Relaxed structures: amorphous Sn10Si5S85

A learned potential made each cell by melting and quenching, and DFT then relaxed it at 0 K.

A cell of the glass, with its volume free (85 S, 5 Si and 10 Sn atoms), relaxed in r2SCAN+rVV10:
100
Lattice="13.8656 0 0 0 13.8656 0 0 0 13.8656" pbc="T T T"
S 10.508 7.811 0.072
S 11.769 0.233 0.189
S 3.027 11.14 0.264
S 12.495 7.514 0.436
S 0.617 4.952 0.691
S 13.247 9.41 0.686
S 12.879 12.512 0.8
Sn 9.41 13.492 0.896
S 6.761 13.015 1.038
S 9.821 10.938 1.257
S 7.858 2.806 1.546
S 0.891 1.307 1.621
S 3.824 8.316 1.833
S 6.885 9.422 1.786
Sn 2.575 4.315 1.921
S 3.125 12.116 2.009
S 11.822 2.792 2.077
Sn 5.889 1.493 2.347
Sn 11.802 10.442 2.626
S 2.493 1.989 2.679
S 5.707 8.2 2.83
S 13.112 1.552 2.922
S 12.042 4.734 3.06
S 9.592 0.389 3.303
S 2.528 7.697 3.253
S 1.657 11.374 3.423
S 11.375 8.154 3.545
S 3.111 5.787 3.756
S 6.015 13.48 4.014
S 5.013 3.127 4.302
S 13.604 4.499 4.267
S 9.693 12.515 4.332
S 8.077 4.99 4.374
S 0.973 12.954 4.418
S 11.638 11.98 4.57
S 9.288 3.478 5.046
S 10.281 8.544 5.222
Si 6.252 4.424 5.391
S 6.838 0.51 5.594
S 2.626 13.413 5.728
S 5.059 6.179 5.828
S 0.91 6.915 6.22
S 12.031 1.077 6.256
Sn 12.562 3.476 6.285
S 3.626 9.543 6.275
S 10.337 4.438 6.572
S 8.292 11.075 6.64
S 1.864 1.108 6.718
S 1.672 5.118 6.778
S 11.464 8.121 6.835
S 0.193 10.279 6.839
S 5.623 0.052 7.182
S 6.936 3.684 7.347
S 6.057 6.871 7.514
S 12.223 9.87 7.611
S 4.429 10.564 7.737
S 8.887 1.36 8.001
S 0.285 4.2 7.991
Sn 1.517 8.507 8.002
S 7.884 9.585 7.994
Si 10.98 0.949 8.117
Sn 8.597 12.833 8.325
S 0.924 0.292 8.425
Si 5.779 5.058 8.593
S 11.018 12.779 8.713
Sn 5.26 1.871 8.909
S 3.988 3.979 8.936
S 9.357 6.066 9.074
S 3.306 10.572 9.304
S 12.029 2.306 9.42
S 3.243 7.348 9.388
S 9.39 9.575 9.37
S 1.912 1.198 9.949
S 13.841 8.021 9.911
S 6.89 12.285 9.933
S 3.74 0.304 10.11
S 10.923 5.489 10.161
S 7.896 6.923 10.27
S 6.512 5.419 10.575
S 6.947 1.903 10.786
S 10.618 3.339 10.794
Si 1.635 7.031 10.752
S 13.082 11.739 11.149
S 1.358 4.936 11.162
Sn 8.291 10.777 11.267
S 1.04 10.963 11.541
S 5.826 2.85 12.137
S 10.539 8.848 12.169
S 9.708 12.568 12.166
S 6.459 9.552 12.398
S 11.487 3.293 12.499
S 2.249 12.297 12.566
S 2.166 7.647 12.739
Sn 11.583 11.011 13.034
Si 2.039 5.54 13.079
S 5.8 13.433 13.119
S 4.785 1.295 13.322
S 8.632 1.878 13.817
S 3.911 4.761 13.802
S 7.286 8.397 13.846

A cell of the glass, with its volume free (85 S, 5 Si and 10 Sn atoms), relaxed in r2SCAN+rVV10:
100
Lattice="13.8752 0 0 0 13.8752 0 0 0 13.8752" pbc="T T T"
S 0.629 10.901 0.119
Si 12.362 11.022 0.208
S 4.735 9.264 0.289
S 11.648 5.994 0.418
S 5.107 5.309 0.776
S 11.573 12.915 0.851
S 9.543 2.674 1.111
Sn 9.065 5.885 1.102
S 7.463 2.681 1.182
Sn 9.622 11.148 1.51
S 11.714 9.669 1.683
S 1.709 3.185 1.792
S 12.828 1.487 2.008
S 2.772 13.641 2.078
S 2.011 8.186 2.188
S 13.611 3.394 2.266
S 7.057 13.199 2.351
S 10.087 4.028 2.545
S 5.939 6.034 2.487
S 0.681 6.692 2.66
Si 7.047 1.408 2.839
S 8.153 8.988 2.77
S 9.604 7.603 2.973
Sn 0.632 0.143 3.23
S 4.608 11.157 3.429
S 5.085 2.035 3.456
S 3.545 8.181 3.608
S 3.852 12.982 3.74
S 0.529 11.619 3.768
S 13.112 7.415 3.885
S 9.945 11.995 3.941
S 4.799 5.276 4.044
Si 8.172 13.145 4.197
S 8.431 1.374 4.461
S 3.441 9.887 4.64
S 5.684 3.583 4.706
S 12.921 11.078 5.049
S 0.989 1.724 5.097
Sn 8.41 10.079 5.168
S 11.916 3.635 5.593
S 8.767 4.668 5.653
S 10.724 5.315 5.682
S 13.561 6.682 5.771
S 2.828 1.418 5.863
S 7.27 12.185 5.852
S 6.717 8.435 6.001
S 10.524 9.194 6.131
S 13.006 12.215 6.779
S 0.144 8.193 7.043
S 2.203 8.431 7.078
S 10.748 1.168 7.161
S 1.38 4.346 7.224
S 3.915 12.404 7.157
S 5.577 9.516 7.286
S 2.452 13.821 7.314
S 12.156 2.773 7.408
S 8.067 5.245 7.487
S 5.851 1.824 7.877
S 9.967 8.491 7.958
S 0.547 11.558 8.049
S 4.732 5.571 8.076
Sn 2.426 6.309 8.244
S 9.904 0.683 8.895
S 1.882 3.204 8.865
S 8.665 3.822 8.867
S 9.276 10.141 8.932
Sn 5.163 13.605 8.901
Sn 4.345 3.366 8.998
Sn 6.867 9.538 9.414
S 13.435 10.346 9.517
S 11.031 12.989 9.657
S 10.402 4.428 9.768
S 7.212 12.483 9.751
S 7.328 7.133 9.911
S 0.78 6.728 10.035
S 3.551 0.3 10.621
S 4.665 9.805 10.593
S 1.097 10.196 10.797
S 4.463 6.364 11.317
S 4.693 3.303 11.428
S 13.74 1.69 11.543
S 9.78 5.185 11.597
S 1.218 5.516 11.627
S 10.133 7.187 11.622
S 5.019 1.277 11.71
S 6.472 6.82 11.698
Si 7.303 12.296 11.913
Sn 10.968 13.27 12.115
S 7.704 10.159 12.182
S 11.412 10.801 12.198
S 1.094 11.764 12.176
S 11.886 1.733 12.378
Si 5.529 10.214 12.456
S 8.604 13.696 12.777
S 1.361 1.311 12.909
S 11.791 7.421 12.942
S 5.46 12.314 12.973
S 1.363 6.736 13.255
Sn 3.778 7.086 13.54
S 1.981 3.156 13.644

A cell of the glass, with its volume free (85 S, 5 Si and 10 Sn atoms), relaxed in r2SCAN+rVV10:
100
Lattice="13.8263 0 0 0 13.8263 0 0 0 13.8263" pbc="T T T"
S 12.364 8.214 0.553
Sn 0.874 9.105 0.617
S 1.189 11.705 0.608
S 0.552 1.037 0.704
S 9.66 0.853 0.793
S 8.785 9.489 0.994
Sn 3.685 12.599 0.978
S 6.251 13.578 1.095
S 6.094 3.433 1.31
S 2.651 7.476 1.277
S 8.002 3.97 1.355
S 2.315 4.152 1.405
S 12.627 4.815 1.382
S 8.912 11.486 1.417
S 11.085 2.09 1.486
Si 1.794 2.158 1.946
S 7.065 12.02 2.154
S 12.018 12.103 2.241
S 3.514 1.009 2.39
S 9.472 6.631 2.394
Si 0.541 4.591 2.528
Si 0.218 11.555 2.554
Sn 12.742 0.616 2.655
Sn 6.127 1.559 3.08
S 8.368 5.125 3.082
S 0.644 9.608 3.133
S 4.926 9.787 3.112
S 4.073 11.648 3.23
Sn 11.848 6.149 3.354
S 8.545 1.65 3.612
S 0.573 2.681 3.672
S 0.524 6.223 3.836
S 0.968 13.074 3.88
S 11.707 8.6 4.219
S 4.995 5.078 4.273
S 4.084 8.8 4.661
S 9.222 12.28 4.785
S 5.913 3.479 4.878
S 11.115 4.378 4.943
S 9.835 8.782 4.851
S 5.969 0.05 5.097
Si 8.063 0.247 5.111
S 12 0.78 5.226
S 3.088 5.061 5.319
S 6.555 10.596 6.04
Si 10.484 13.334 6.117
S 3.003 3.256 6.17
Sn 13.665 12.833 6.244
S 12.616 4.471 6.348
S 6.6 6.784 6.327
S 4.62 10.025 6.311
S 0.543 7.902 6.691
S 9.99 8.678 6.914
S 9.014 0.807 6.972
S 1.359 11.017 7.043
S 7.694 5.268 7.153
Sn 7.581 8.815 7.346
S 11.596 12.026 7.342
S 0.887 0.894 7.454
S 11.983 5.766 7.754
S 0.114 9.591 7.792
S 1.461 6.632 8.007
S 3.51 6.91 7.976
S 3.638 3.34 8.159
S 5.621 2.885 8.359
S 3.869 13.563 8.372
S 6.687 4.594 8.807
S 1.899 0.113 9.009
S 10.856 4.577 9.084
S 4.219 11.695 9.11
S 7.789 12.692 9.547
S 7.422 9.337 9.733
S 8.769 10.92 9.734
S 3.978 7.809 9.758
S 11.619 8.099 10.268
S 13.404 11.328 10.482
S 9.026 2.271 10.559
Sn 11.695 5.787 11.006
S 1.178 2.377 11.085
S 3.34 6.346 11.154
S 1.438 10.776 11.221
Sn 4.852 12.396 11.369
S 7.119 13.275 11.409
S 10.744 1.735 11.585
S 0.175 5.441 11.727
S 8.421 5.287 11.848
S 3.081 2.066 11.881
S 7.905 3.302 11.926
S 4.762 5.19 11.86
S 1.229 8.914 11.939
S 12.186 11.491 12.093
S 3.089 0.062 12.402
S 0.099 3.499 12.427
Sn 11.37 9.19 12.419
S 10.345 0.139 12.779
S 8.921 9.176 12.806
S 10.188 5.445 12.893
S 4.528 10.889 13.198
S 5.442 6.352 13.688
S 4.249 7.885 13.8

A cell of the glass, with its volume free (85 S, 5 Si and 10 Sn atoms), relaxed in r2SCAN+rVV10:
100
Lattice="13.7518 0 0 0 13.7518 0 0 0 13.7518" pbc="T T T"
S 0.848 7.128 0.249
S 8.627 10.181 0.24
S 11.316 1.671 0.457
S 12.655 7.97 0.64
S 2.769 10.187 0.642
S 0.604 5.199 0.88
S 12.684 9.96 0.924
Sn 10.458 12.935 0.864
Sn 8.662 6.715 1.353
S 8.145 0.669 1.613
S 6.023 10.546 1.978
S 10.766 2.629 2.093
S 3.465 3.409 2.171
S 6.161 8.499 2.227
S 6.967 5.185 2.338
Si 3.912 10.851 2.282
S 8.878 2.095 2.715
S 5.235 2.578 2.802
S 0.623 12.018 2.798
S 12.856 10.522 2.914
S 3.888 12.875 2.852
S 2.128 2.323 3.26
S 10.118 6.999 3.302
S 12.844 4.417 3.79
S 11.75 0.294 3.94
S 3.158 9.658 3.89
S 0.216 7.495 4.189
S 9.523 5.279 4.276
S 7.483 5.449 4.305
S 8.786 12.497 4.316
S 0.744 5.545 4.378
Sn 5.553 8.599 4.658
S 0.798 12.428 4.776
S 9.875 0.302 4.91
S 4.183 6.619 5.119
Sn 3.259 11.966 5.093
S 12.95 1.384 5.193
S 2.454 3.036 5.164
Sn 4.968 2.697 5.272
S 12.178 3.3 5.374
S 7.382 1.985 5.485
S 5.819 10.861 5.471
S 7.957 8.256 5.723
S 13.358 8.164 6.05
S 4.194 0.467 6.345
Sn 8.266 10.751 6.293
S 10.679 10.084 6.531
S 11.752 11.781 6.71
S 5.952 13.293 6.997
Si 4.48 5.975 7.125
S 5.561 4.185 7.24
S 7.186 1.118 7.312
S 1.23 8.187 7.274
S 3.043 11.222 7.501
S 10.871 6.197 7.744
S 2.66 5.099 7.875
Sn 7.649 7.385 8.029
S 1.247 12.027 8.009
S 11.173 1.907 8.15
S 9.031 5.371 8.176
S 0.716 2.141 8.332
S 1.076 6.401 8.312
S 5.241 7.475 8.419
S 7.521 10.771 8.676
S 11.824 12.396 8.675
S 10.439 0.149 8.953
S 12.715 2.731 9.233
S 8.65 9.199 9.326
S 11.487 7.321 9.361
Sn 1.688 0.205 9.568
S 4.112 0.363 9.563
S 7.915 2.478 9.984
S 4.479 3.551 10.643
S 0.171 9.098 10.588
S 2.7 11.193 10.834
S 6.984 0.869 10.894
S 12.136 6.12 10.892
Si 4.919 1.521 11.132
Sn 0.938 6.696 11.117
S 9.388 3.064 11.279
S 7.165 5.904 11.269
S 3.447 7.285 11.48
S 12.588 0.533 11.581
S 1.303 4.221 11.639
S 0.994 10.469 11.773
S 0.83 0.423 11.881
S 6.059 9.446 12.031
Si 5.503 4.787 12.062
S 11.8 12.368 12.103
S 9.848 12.947 12.155
S 7.654 10.726 12.267
Si 8.295 4.485 12.426
Sn 4.278 10.971 12.677
S 13.552 4.205 12.994
S 4.123 6.121 13.045
S 4.151 0.904 13.059
S 5.443 13.063 13.311
S 6.607 3.595 13.441
S 9.451 8.396 13.505
S 9.865 5.136 13.649

A cell of the glass, with its volume free (85 S, 5 Si and 10 Sn atoms), relaxed in r2SCAN+rVV10:
100
Lattice="13.8301 0 0 0 13.8301 0 0 0 13.8301" pbc="T T T"
S 10.778 11.17 0.213
S 13.669 7.375 0.635
S 7.739 8.659 0.644
S 9.776 0.545 0.719
S 2.973 7.161 0.941
S 1.891 0.326 1.373
Sn 13.441 4.834 1.398
S 8.625 2.073 1.472
Sn 9.008 12.263 1.658
S 12.718 2.138 1.801
Si 6.487 5.271 1.759
S 5.84 0.149 1.899
S 2.837 8.965 1.852
S 0.075 11.346 1.885
S 5.386 3.436 1.984
S 6.559 12.119 2.165
S 1.761 4.392 2.397
S 8.47 5.537 2.481
S 8.137 9.391 2.53
S 11.743 8.618 2.686
Sn 0.445 9.036 2.697
Si 1.602 12.492 2.722
S 5.384 6.773 2.801
S 11.582 4.901 3.006
Sn 1.201 2.113 3.122
S 3.542 11.836 3.279
S 9.161 2.5 3.359
Sn 7.541 7.358 3.769
S 10.165 11.627 3.779
S 3.409 1.672 4.296
S 11.118 13.306 4.382
S 8.26 1.021 4.534
S 12.239 6.024 4.548
S 11.206 7.829 4.454
S 1.012 13.155 4.678
Si 3.165 13.417 4.741
S 13.365 2.506 4.986
S 0.631 8.537 5.237
S 3.671 7.187 5.514
S 6.182 4.537 5.598
S 9.842 0.433 5.69
S 9.314 4.322 6.036
S 7.554 7.787 6.183
S 1.777 9.838 6.179
S 3.696 8.863 6.392
S 4.34 13.039 6.407
S 8.883 9.307 6.507
S 7.919 11.112 6.537
S 0.927 5.047 6.57
S 0.516 3.003 6.662
S 2.953 4.978 6.843
Sn 4.666 1.715 6.951
S 7.414 4.253 7.055
S 10.751 3.875 7.364
S 13.366 12.656 7.624
S 7.69 1.972 7.758
S 11.706 5.635 7.91
S 6.597 10.991 8.135
S 0.592 0.265 8.606
S 11.86 11.936 8.828
Si 2.976 5.194 9.078
S 3.468 11.011 9.135
S 10.441 13.379 9.097
S 2.35 7.215 9.244
S 4.28 0.791 9.38
S 6.726 7.347 9.391
S 4.871 4.334 9.492
S 7.254 2.151 9.724
S 1.58 3.771 9.815
S 11.316 6.123 9.843
S 7.696 10.694 9.813
S 10.096 7.821 9.895
Sn 2.367 12.985 9.948
S 8.336 3.799 10.375
S 0.22 9.712 10.472
S 11.303 2.318 10.717
S 8.366 7.36 10.785
Sn 2.735 9.285 10.756
S 7.772 12.521 10.845
Sn 3.569 2.662 10.892
S 5.397 6.986 10.885
S 10.964 0.319 10.958
S 0.598 11.471 11.448
S 9.716 3.152 11.72
S 4.887 8.685 11.856
S 2.369 0.572 12.064
S 5.823 1.872 12.561
S 5.027 11.816 12.645
S 10.056 9.893 12.656
S 7.081 12 12.67
S 0.211 2.64 12.76
S 13.047 4.414 12.844
S 2.022 10.818 12.769
S 3.296 3.993 12.989
S 1.536 7.185 13.31
S 6.609 5.252 13.459
Sn 4.338 0.097 13.678
Si 5.244 3.618 13.682
S 9.565 8.176 13.686
S 12.808 1.34 13.756

A cell of the glass, with its volume free (85 S, 5 Si and 10 Sn atoms), relaxed in r2SCAN+rVV10:
100
Lattice="13.8982 0 0 0 13.8982 0 0 0 13.8982" pbc="T T T"
S 0.648 11.371 0.075
S 0.382 4.525 0.33
Sn 1.644 2.402 0.412
S 4.663 6.467 0.464
S 3.827 13.305 0.594
S 10.725 2.216 0.733
S 0.03 0.629 0.949
Sn 9.583 10.469 0.887
Si 3.589 8.188 1.13
S 10.722 12.619 1.17
S 1.457 8.106 1.268
S 8.816 1.847 1.419
S 11.891 7.962 1.555
S 4.815 3.412 1.732
S 11.093 6.068 1.775
S 6.896 13.02 1.983
S 5.024 5.348 2.212
S 12.264 11.93 2.338
S 3.014 2.653 2.405
S 3.778 12.349 2.383
S 9.211 6.044 2.502
S 5.717 11.515 2.611
S 9.419 9.428 3.082
S 6.412 0.694 3.227
S 4.021 8.706 3.161
Si 1.892 8.74 3.256
S 0.91 10.545 3.815
Sn 8.584 1.779 3.852
S 11.648 11.991 4.276
S 11.071 2.896 4.431
S 8.574 10.773 4.379
S 9.512 6.101 4.618
S 1.215 7.538 4.881
S 7.29 3.449 5.042
S 6.954 9.774 5.114
Sn 11.606 0.345 5.328
S 13.893 1.291 5.333
S 3.955 3.803 5.313
Si 0.116 9.312 5.384
S 1.986 4.159 5.536
S 7.74 6.529 5.509
S 11.931 8.772 5.478
S 9.173 0.189 5.607
S 4.054 1.868 6.086
S 0.926 13.656 6.272
S 10.456 3.464 6.373
Sn 12.544 5.894 6.362
S 7.79 8.384 6.395
S 3.649 11.744 6.418
Sn 6.429 1.835 6.65
S 4.191 9.852 7.024
S 6.539 13.304 7.06
S 0.413 10.252 7.25
Sn 11.836 10.439 7.373
S 9.427 11.181 7.438
S 4.611 13.024 7.701
S 12.034 13.063 7.727
S 11.633 2.611 7.786
Sn 1.806 4.391 8.011
S 5.256 6.237 7.959
S 0.642 6.788 7.979
S 0.051 13.663 8.142
S 13.033 4.102 8.263
S 10.913 6.938 8.252
S 7.348 2.753 8.729
S 4.221 4.64 8.655
S 3.214 9.416 8.786
S 2.261 2.117 9.041
S 9.941 5.372 9.193
S 9.227 11.968 9.318
S 5.821 7.269 9.662
S 11.515 9.521 9.818
Sn 13.097 7.394 9.907
S 5.887 2.105 10.036
S 7.691 10.823 10.121
S 4.393 10.206 10.261
S 0.48 10.615 10.521
S 6.294 0.251 10.728
S 6.958 5.933 10.737
S 8.957 6.338 10.736
Si 1.702 2.777 10.927
S 12.412 10.998 10.95
S 3.591 11.993 10.864
S 1.764 4.952 11.058
S 10.393 1.09 11.191
S 0.801 8.771 11.302
S 13.533 2.534 11.474
S 9.626 2.857 11.563
S 8.242 9.588 11.65
S 12.328 5.975 11.776
Si 13.849 4.549 12.154
S 9.142 13.548 12.276
S 2.99 1.882 12.358
S 7.364 0.498 12.514
Sn 2.97 11.425 13.191
S 10.551 3.73 13.33
S 0.069 13.211 13.271
S 7.569 10.479 13.398
S 4.319 9.424 13.485
S 11.14 8.849 13.76
